Relaxed surfaces of ScSCl (Pmmn)

Miller indices refer to the conventional cell with roughly a = 3.6 Å, b = 5.1 Å, c = 7.6 Å. A slab's termination, or an adsorbate's site, needn't be the most stable one. Unless it was free, the lattice is the bulk crystal's, which may come from another functional.

A (001) slab (4 Cl, 4 S and 4 Sc atoms), relaxed in r2SCAN+rVV10:
12
Lattice="3.6635 0 0 0 5.0906 0 0 0 27.7209" pbc="T T F"
Cl 2.748 1.273 7.416
Sc 0.916 1.273 9.116
S 0.916 3.818 9.399
S 2.748 1.273 10.925
Sc 2.748 3.818 11.205
Cl 0.916 3.818 12.902
Cl 2.748 1.273 14.819
Sc 0.916 1.273 16.516
S 0.916 3.818 16.796
S 2.748 1.273 18.322
Sc 2.748 3.818 18.605
Cl 0.916 3.818 20.305

A (001) slab (6 Cl, 6 S and 6 Sc atoms), relaxed in r2SCAN+rVV10 with the first 8 atoms held:
18
Lattice="3.6635 0 0 0 5.0906 0 0 0 35.0812" pbc="T T F"
Cl 0.916 3.818 12.911
Cl 2.748 1.273 14.81
Sc 0.916 1.273 16.511
S 0.916 3.818 16.765
S 2.748 1.273 18.317
Sc 2.748 3.818 18.571
Cl 0.916 3.818 20.271
Cl 2.748 1.273 22.171
Cl 2.748 1.273 7.43
Sc 0.916 1.273 9.131
S 0.916 3.818 9.413
S 2.748 1.273 10.935
Sc 2.748 3.818 11.215
Sc 0.916 1.273 23.866
S 0.916 3.818 24.146
S 2.748 1.273 25.668
Sc 2.748 3.818 25.951
Cl 0.916 3.818 27.652
